Relaxed structures: amorphous Zr64Hf36 oxynitride with 8% N

A learned potential made each cell by melting and quenching, and DFT then relaxed it at 0 K.

A cell of the glass, with its volume free (Hf13N6O63Zr23), relaxed in r2SCAN+rVV10:
105
Lattice="10.9873 0 0 0 10.9873 0 0 0 10.9873" pbc="T T T"
O 6.391 8.33 0.234
O 8.894 7.097 0.279
O 10.364 9.269 0.308
O 1.952 10.159 0.336
O 10.458 0.898 0.65
O 7.985 10.329 0.794
O 3.368 1.821 1.025
Zr 8.4 5.23 1.027
Zr 2.709 3.852 1.108
O 8.109 3.062 1.189
Zr 10.796 7.495 1.307
O 10.155 4.222 1.388
O 4.437 10.294 1.423
O 6.222 1.616 1.778
Zr 5.315 7.034 1.811
O 3.39 7.745 1.844
O 4.383 3.804 2.198
O 1.663 5.386 2.182
Hf 6.385 10.192 2.159
Zr 9.68 10.61 2.172
O 6.985 5.725 2.374
Zr 2.517 9.621 2.362
O 1.481 2.894 2.685
O 9.879 6.239 2.684
Hf 4.444 1.885 2.816
O 1.075 8.005 2.907
O 6.286 8.413 2.876
O 9.618 8.748 2.889
O 0.63 10.595 2.894
Hf 7.938 2.139 3.082
O 2.919 0.545 3.237
O 9.94 1.717 3.179
Zr 0.041 4.412 3.195
N 8.003 0.046 3.372
Zr 2.556 6.63 3.536
O 4.589 6.374 3.617
O 5.461 0.145 3.758
Zr 0.987 1.344 3.848
O 8.758 4.083 3.893
O 3.278 9.096 4.168
Zr 10.393 7.616 4.382
Zr 7.367 5.668 4.471
O 2.899 4.753 4.594
O 0.516 5.849 4.676
O 4.236 2.052 4.869
O 5.848 4.39 5.017
Hf 3.936 10.722 5.049
N 7.289 2.139 5.093
O 0.183 3.209 5.053
O 8.634 7.11 5.205
Zr 7.526 0.04 5.416
O 1.879 0.465 5.474
Hf 4.463 5.761 5.641
O 2.744 6.935 5.716
Zr 9.108 3.088 5.771
O 6.152 6.903 5.773
O 0.417 8.483 5.962
O 5.775 10.094 6.1
O 9.439 1.016 6.233
Zr 1.701 4.326 6.161
Zr 5.386 2.812 6.323
O 8.073 4.901 6.412
O 8.573 9.406 6.491
Hf 7.537 7.686 7.035
O 3.304 9.793 6.963
N 3.944 4.331 7.058
O 1.741 2.509 7.166
O 4.237 1.149 7.262
Hf 2.369 8.059 7.256
Hf 2.202 0.586 7.424
O 7.075 0.835 7.549
Hf 10.289 8.937 7.581
O 9.004 3.113 7.781
N 1.02 4.913 8.049
O 0.77 10.327 8.13
Zr 5.478 10.72 8.071
Zr 9.001 1.117 8.229
O 3.818 6.993 8.219
N 9.182 7.229 8.248
O 6.139 3.54 8.366
Zr 7.851 4.718 8.509
O 6.432 6.354 8.467
O 0.826 7.823 8.516
O 6.805 8.986 8.629
Hf 4.659 4.953 8.938
Hf 1.776 3.235 9.113
O 9.431 10.206 9.128
O 10.764 1.697 9.231
Hf 10.842 6.127 9.153
O 2.238 1.054 9.475
O 4.269 9.653 9.45
Zr 5.223 7.849 9.587
O 5.461 0.987 9.921
O 9.403 4.696 9.912
O 8.164 1.947 9.962
N 3.464 3.843 10.077
Hf 0.404 10.823 10.178
Zr 8.279 8.865 10.437
O 6.868 4.581 10.551
Zr 3.7 0.273 10.783
Zr 6.503 2.561 10.83
O 4.737 6.333 10.777
O 0.955 3.35 10.901
O 0.676 6.503 10.877
Zr 9.969 2.735 10.959

A cell of the glass, with its volume free (Hf12N4O60Zr21), relaxed in r2SCAN+rVV10:
97
Lattice="10.6176 0 0 0 10.6176 0 0 0 10.6176" pbc="T T T"
O 8.81 7.836 0.054
Hf 5.044 10.292 0.071
O 5.314 1.777 0.212
O 7.376 3.692 0.279
O 6.499 8.949 0.671
O 10.486 2.503 0.794
Hf 0.409 4.507 0.795
O 6.102 6.334 1.012
Hf 8.586 9.65 1.321
O 7.668 1.029 1.439
O 5.09 3.924 1.563
O 0.205 6.366 1.614
N 3.191 7.438 1.626
Zr 1.375 1.081 1.779
Hf 1.117 8.135 1.863
O 10.047 0.263 1.983
O 2.106 4.518 1.978
O 4.766 10.583 1.988
Zr 7.261 4.784 2.118
Zr 3.906 5.532 2.149
O 9.401 4.34 2.255
Zr 5.163 1.902 2.386
Zr 9.106 2.207 2.531
O 1.943 9.92 2.506
O 3.093 2.074 2.617
Zr 6.382 7.801 2.592
O 8.058 6.633 2.746
O 9.928 8.533 2.757
N 7.54 9.433 3.19
O 0.508 2.193 3.301
N 7.24 3.168 3.301
O 5.653 5.822 3.472
Zr 9.934 6.369 3.531
Zr 1.97 3.508 3.853
O 1.429 7.463 3.864
O 5.035 8.437 3.932
Zr 3.045 8.891 3.964
O 3.461 4.894 4.134
O 5.854 1.28 4.18
O 8.818 1.23 4.364
O 0.478 4.793 4.453
Zr 9.302 9.771 4.614
Zr 5.926 10.031 4.882
O 8.682 5.505 5.047
O 3.767 10.494 4.967
Hf 7.379 2.441 5.221
O 9.904 7.711 5.331
O 1.239 9.725 5.337
Hf 4.944 5.086 5.453
O 2.495 2.59 5.559
O 3.209 7.768 5.685
O 7.653 8.97 5.657
Zr 2.27 0.734 6.133
O 5.592 3.31 6.061
O 6.085 6.59 6.182
Hf 1.215 7.773 6.243
Zr 10.227 4.607 6.31
Zr 8.096 7.006 6.3
O 6.706 0.925 6.491
O 9.304 10.455 6.583
O 8.553 3.405 6.671
O 5.525 9.307 6.809
O 1.241 5.864 6.889
O 3.903 5.559 7.132
Hf 4.557 7.681 7.227
Hf 5.151 1.841 7.629
O 0.798 3.462 7.626
O 3.555 0.616 7.661
N 9.213 5.902 7.69
Zr 7.741 10.03 7.653
O 0.963 0.682 7.814
O 0.22 8.442 7.963
O 2.699 8.171 8.087
O 7.694 8.043 8.18
Hf 2.359 4.668 8.331
O 4.004 3.287 8.599
O 6.545 2.894 8.688
Zr 8.235 4.285 8.708
O 6.133 0.35 8.959
Zr 1.661 9.775 8.969
O 9.082 2.42 9.107
O 6.565 5.437 9.118
Zr 0.438 2.121 9.232
Zr 10.203 7.03 9.34
O 5 7.77 9.262
O 1.483 6.104 9.597
O 8.528 10.443 9.776
Zr 6.878 7.299 9.947
O 1.635 3.57 9.977
Zr 7.501 1.577 10.114
Hf 5.312 3.987 10.086
O 9.619 5.096 10.052
Hf 3.129 7.347 10.172
O 3.345 9.531 10.197
O 3.858 5.43 10.262
O 1.391 0.662 10.381
O 1.016 8.426 10.461

A cell of the glass, with its volume free (Hf12N6O59Zr22), relaxed in r2SCAN+rVV10:
99
Lattice="10.8558 0 0 0 10.8558 0 0 0 10.8558" pbc="T T T"
O 0.929 4.342 0.029
O 8.227 8.197 0.041
O 5.535 3.115 0.131
O 8.272 2.304 0.178
O 5.428 9.008 0.385
O 10.457 0.175 0.473
O 7.861 4.912 0.545
Zr 3.553 9.677 0.571
O 4.832 0.553 0.967
Hf 9.802 8.991 1.069
N 2.235 2.112 1.268
Hf 7.407 6.713 1.312
O 10.358 2.989 1.533
Zr 9.135 1.284 1.748
Hf 4.17 2.316 1.703
Hf 6.479 10.195 1.737
O 1.494 6.202 1.828
O 9.349 7.108 1.938
Zr 1.438 3.896 1.981
O 3.601 4.31 1.996
O 8.503 10.143 2.012
O 2.716 9.728 2.383
O 6.786 8.286 2.516
O 7.339 1.298 2.883
O 6.561 5.52 2.896
O 0.044 8.914 2.867
Zr 2.145 7.794 3.123
N 4.07 7.396 3.223
Hf 4.587 5.503 3.302
O 5.269 10.152 3.352
O 9.908 0.891 3.595
O 3.847 1.795 3.658
Zr 9.869 7.186 3.902
O 1.073 3.578 4.025
O 9.346 5.176 3.971
Zr 3.503 10.557 4.336
Zr 6.004 8.359 4.379
O 0.968 6.623 4.461
Zr 0.224 10.312 4.468
O 1.695 0.79 4.69
O 3.625 4.455 4.729
Hf 8.054 0.935 4.803
O 2.038 9.081 4.811
Hf 7.479 5.511 4.879
N 8.077 7.467 5.001
Zr 2.528 2.668 5.177
O 5.547 6.454 5.192
O 7.217 9.911 5.348
Zr 10.33 4.053 5.51
O 10.47 8.54 5.46
O 4.622 9.391 5.651
O 6.157 4.107 5.789
N 9.039 2.434 5.903
O 9.612 10.793 5.92
O 6.559 1.43 6.141
O 3.783 1.091 6.37
Hf 1.163 7.277 6.419
N 8.58 4.917 6.497
Hf 4.519 5.173 6.471
O 0.81 2.717 6.632
O 3.131 6.636 6.675
Zr 8.726 8.945 6.756
Zr 5.674 10.584 6.9
N 0.335 5.376 6.992
Hf 7.473 3.227 7.086
O 3.151 3.698 7.077
Zr 9.995 1.271 7.604
O 10.462 7.805 7.769
O 2.066 8.565 7.866
O 7.258 9.947 7.917
Zr 9.298 6.064 8.048
Hf 3.987 2.089 8.115
O 7.871 7.529 8.113
Zr 1.321 4.032 8.321
O 9.703 10.151 8.313
O 0.915 0.635 8.427
O 8.133 1.721 8.421
O 5.722 3.131 8.412
O 4.999 5.69 8.403
O 5.02 8.729 8.433
Zr 3.641 7.342 8.633
O 5.141 0.6 8.773
O 7.965 4.413 8.931
Zr 0.664 9.521 8.925
O 2.223 5.737 9.101
O 10.582 2.814 9.193
O 2.538 2.565 9.347
Zr 6.77 8.764 9.55
Zr 6.72 1.565 9.902
Hf 6.224 4.751 9.898
O 10.154 5.798 9.87
O 2.152 10.538 10.296
Zr 1.141 1.462 10.508
O 6.114 6.634 10.58
O 2.931 7.814 10.564
O 0.305 8.327 10.581
O 7.199 10.652 10.597
Zr 9.53 3.96 10.714
Zr 1.199 6.442 10.697

A cell of the glass, with its volume free (Hf13N6O63Zr23), relaxed in r2SCAN+rVV10:
105
Lattice="10.9563 0 0 0 10.9563 0 0 0 10.9563" pbc="T T T"
Hf 4.742 5.295 0.048
Zr 10.694 4.49 0.237
O 5.949 6.89 0.196
O 3.152 7.008 0.384
O 1.663 10.203 0.443
O 0.607 6.317 0.569
O 3.553 1.699 0.692
O 6.536 4.297 0.661
O 6.58 1.354 0.838
O 9.686 0.537 1.267
Zr 4.955 0.18 1.379
O 5.291 9.06 1.43
O 9.343 3.619 1.515
O 8.752 6.398 1.499
Zr 6.974 7.962 1.624
O 8.77 9.089 1.629
O 1.286 1.424 1.729
N 3.732 4.726 1.778
Zr 10.324 7.655 1.922
O 1.382 8.26 1.916
O 1.144 3.951 1.952
Zr 2.053 6.051 2.071
Hf 7.74 4.823 2.31
Hf 2.963 2.744 2.375
Hf 10.536 2.245 2.494
Hf 1.421 10.316 2.534
O 3.366 10.677 2.628
N 6.44 6.351 2.87
O 4.719 1.709 3.02
O 6.773 10.798 3.025
O 0.198 6.181 3.211
Zr 8.896 10.451 3.169
O 8.699 1.722 3.49
O 10.81 0.469 3.605
Hf 4.73 5.351 3.575
O 10.385 8.915 3.635
O 6.245 3.729 3.699
O 3.24 6.8 3.662
Hf 6.617 1.692 3.8
O 7.581 8.557 3.789
O 2.201 1.76 4.114
O 3.435 3.944 4.253
N 8.431 4.943 4.285
O 10.858 3.138 4.457
O 2.031 9.845 4.452
Zr 3.645 0.395 4.718
O 4.677 9.332 4.741
Hf 7.512 6.819 4.801
Zr 10.415 5.232 4.864
Zr 3.032 8.247 5.116
O 5.623 0.74 5.236
Hf 6.595 9.811 5.284
N 8.679 10.525 5.321
Zr 9.921 1.301 5.432
O 5.674 5.84 5.36
Zr 2.032 3.319 5.585
O 9.532 6.997 5.563
Zr 6.95 4.101 5.732
O 1.392 5.295 5.688
O 7.608 2.225 5.793
Zr 10.397 8.913 5.798
O 1.228 7.904 6.217
O 0.22 10.745 6.216
O 6.786 8.028 6.348
O 3.432 1.943 6.377
O 3.794 7.143 6.704
O 7.678 5.634 6.772
O 3.223 10.348 6.78
O 0.805 2.347 7.012
O 10.114 4.647 7
O 5.612 4.137 7.325
N 6.452 10.407 7.322
O 9.504 1.62 7.359
Zr 2.103 6.283 7.437
Zr 1.573 0.518 7.525
O 2.692 4.286 7.57
Zr 5.677 6.474 7.554
Zr 7.573 1.123 7.723
O 9.416 8.407 7.682
Zr 9.25 6.328 7.967
Zr 4.113 2.988 8.093
Zr 4.608 10.534 8.336
Hf 10.205 3.165 8.439
Hf 7.518 8.947 8.455
O 5.444 8.512 8.607
O 5.726 1.565 8.652
O 7.463 6.878 8.767
O 3.047 1.228 8.913
O 0.931 6.894 8.892
O 8.512 10.758 8.999
O 4.397 6.12 9.122
O 0.595 0.155 9.175
O 8.18 2.704 9.175
O 2.945 8.894 9.362
O 9.675 4.983 9.507
O 4.699 3.562 9.973
N 0.472 2.923 10.128
Zr 6.548 2.671 10.389
O 4.79 10.464 10.364
Hf 1.493 8.157 10.521
Zr 4.623 8.339 10.481
O 7.504 9.038 10.515
Zr 1.735 1.15 10.614
O 10.475 8.608 10.836
Hf 9.229 10.146 10.797

A cell of the glass, with its volume free (Hf12N4O60Zr21), relaxed in r2SCAN+rVV10:
97
Lattice="10.3845 0 0 0 10.3845 0 0 0 10.3845" pbc="T T T"
O 0.551 8.128 0.07
N 1.216 2.172 0.231
O 6.256 3.02 0.248
O 6.09 6.567 0.262
O 2.521 9.98 0.257
O 3.616 7.731 0.425
O 4.279 4.606 0.688
O 2.034 5.684 0.773
Hf 9.718 1.031 0.925
Zr 7.224 8.055 1.148
O 8.713 9.401 1.148
O 9.05 3.041 1.233
Zr 0.582 3.951 1.248
Zr 6.155 1.131 1.331
Hf 6.381 4.759 1.306
O 9.797 5.785 1.343
Zr 1.941 8.299 1.514
Zr 2.307 1.135 1.888
O 0.606 10.23 1.994
O 6.043 9.445 2.087
N 4.369 1.112 2.432
Hf 3.261 5.328 2.412
O 5.281 5.957 2.632
O 0.722 2.361 2.737
O 6.425 2.734 2.743
O 8.514 0.923 2.782
O 3.113 3.373 2.945
O 7.718 4.928 2.921
O 2.75 9.584 2.945
O 8.14 7.578 2.996
O 0.415 7.82 2.969
O 1.187 4.962 3.081
O 2.903 7.162 3.167
Zr 9.408 9.369 3.199
Hf 9.638 6.055 3.355
Hf 8.382 2.826 3.484
Hf 4.698 9.698 3.597
Zr 4.649 2.501 4.071
O 9.688 4.219 4.342
Zr 6.338 6.159 4.38
Hf 1.332 3.318 4.504
O 5.583 8.079 4.641
Hf 1.936 8.208 4.617
O 5.636 0.737 4.707
O 5.249 4.404 4.654
O 0.663 9.764 4.8
O 2.69 1.789 4.936
O 9.953 1.999 5.122
O 8.674 9.267 5.126
O 8.23 6.032 5.247
O 0.407 6.865 5.271
O 3.488 9.492 5.349
O 7.55 2.767 5.385
O 2.687 4.712 5.379
Hf 9.971 0.361 6.204
O 2.908 7.177 6.183
Zr 8.941 7.617 6.334
Zr 9.02 3.959 6.408
O 5.609 6.205 6.399
Hf 6.505 1.297 6.51
Hf 4.35 4.573 6.517
N 4.715 2.533 6.601
O 0.717 3.87 6.569
Zr 4.698 8.213 6.625
Zr 3.28 0.803 6.729
Zr 1.44 5.852 6.883
O 5.334 10.17 7.216
O 8.166 0.33 7.254
O 1.192 0.849 7.354
O 7.315 7.937 7.457
O 10.082 8.877 7.548
O 9.806 6.061 7.568
O 7.661 4.579 7.743
O 9.476 2.575 7.981
N 3.128 9.392 8.019
O 2.721 4.596 8.121
O 6.63 2.247 8.291
O 3.03 1.973 8.494
Hf 1.156 2.762 8.571
O 5.132 4.792 8.593
Zr 6.76 6.26 8.637
O 4.812 7.39 8.556
O 1.682 6.897 8.67
Zr 1.279 9.295 8.861
Zr 4.834 2.735 9.042
Zr 8.27 9.642 9.007
Zr 8.098 3.154 9.425
O 10.099 0.125 9.514
O 0.197 4.355 9.561
Zr 3.552 5.983 9.63
Zr 4.363 9.341 9.643
O 8.401 7.517 9.678
Zr 10.136 6.382 9.762
O 6.471 9.251 9.913
O 4.864 0.955 10.133
O 7.931 1.11 10.232
O 7.811 5.013 10.173

A cell of the glass, with its volume free (Hf12N6O59Zr22), relaxed in r2SCAN+rVV10:
99
Lattice="10.6192 0 0 0 10.6192 0 0 0 10.6192" pbc="T T T"
O 1.819 10.036 0.027
O 5.06 5.528 0.074
N 2.524 4.884 0.225
Hf 4.158 3.567 0.333
Zr 6.578 1.216 0.376
N 10.25 4.247 0.375
O 7.573 5.135 0.43
O 3.28 7.913 0.4
O 0.27 1.551 0.592
O 4.502 0.48 0.666
O 8.249 2.543 0.998
Hf 9.376 6.093 0.989
O 9.99 9.244 0.977
Hf 2.334 1.119 1.174
O 7.597 10.372 1.202
O 5.821 2.895 1.336
Zr 1.362 8.344 1.306
O 7.777 7.584 1.732
Zr 5.678 6.794 1.768
O 3.126 2.824 1.926
Hf 10.101 2.838 2.01
Zr 2.364 4.791 2.395
O 4.345 5.272 2.437
O 10.312 7.16 2.49
Hf 7.209 3.694 2.629
O 8.924 4.821 2.621
O 2.191 6.845 2.665
Zr 9.007 8.86 2.739
O 1.07 1.581 2.853
O 1.965 9.52 2.932
O 4.752 8.08 3.025
O 0.566 4.251 3.069
O 6.55 5.535 3.291
O 8.588 2.313 3.472
O 7.55 9.938 3.677
O 4.489 0.382 3.806
O 5.876 3.09 4.205
Zr 10.158 5.667 4.216
O 10.07 10.094 4.19
O 2.949 4.095 4.296
Hf 2.605 7.95 4.311
Zr 5.675 9.432 4.267
Hf 4.853 4.921 4.417
Zr 1.32 0.67 4.571
O 8.927 7.521 4.638
Zr 8.514 0.806 4.881
O 0.876 7.099 5.045
Hf 4.831 1.668 5.252
O 6.316 7.814 5.343
N 3.602 6.367 5.446
O 10.504 1.717 5.53
O 1.518 9.443 5.526
O 6.473 0.361 5.62
O 0.569 4.505 5.628
O 8.809 4.816 5.557
O 4.017 8.979 5.775
O 2.93 1.095 5.951
Zr 10.204 8.669 5.954
O 6.047 5.317 6.074
Zr 7.733 6.512 6.135
Zr 2.411 4.771 6.248
O 4.128 3.54 6.36
O 8.782 10.103 6.521
O 8.144 2.192 6.603
Hf 9.951 3.319 6.763
Hf 4.901 7.298 6.767
O 9.371 7.213 7.12
O 5.458 1.681 7.265
Zr 2.549 9.587 7.327
Zr 5.959 3.734 7.529
O 1.695 3.248 7.568
Zr 7.334 0.569 7.719
O 6.756 7.464 7.78
O 0.812 8.486 7.83
O 1.391 0.505 8.005
Zr 3.274 1.946 8.066
O 4.816 5.761 8.243
N 7.528 4.719 8.321
O 10.134 4.768 8.343
O 1.876 5.796 8.286
O 3.695 8.128 8.342
O 3.861 0.019 8.496
Hf 10.612 6.775 8.626
O 10.039 2.318 8.747
O 4.692 3.238 9.054
O 8.908 10.288 9.117
O 7.247 2.074 9.218
Hf 6.638 6.207 9.418
O 6.366 10.286 9.409
Zr 0.129 0.423 9.541
Zr 1.167 3.871 9.587
Zr 8.598 3.618 9.74
Zr 3.371 6.375 9.676
O 8.749 7.101 9.795
N 2.525 2.251 10.027
Zr 4.444 9.443 10.081
Zr 7.871 8.972 10.397
N 5.972 7.976 10.529
O 0.571 6.936 10.56
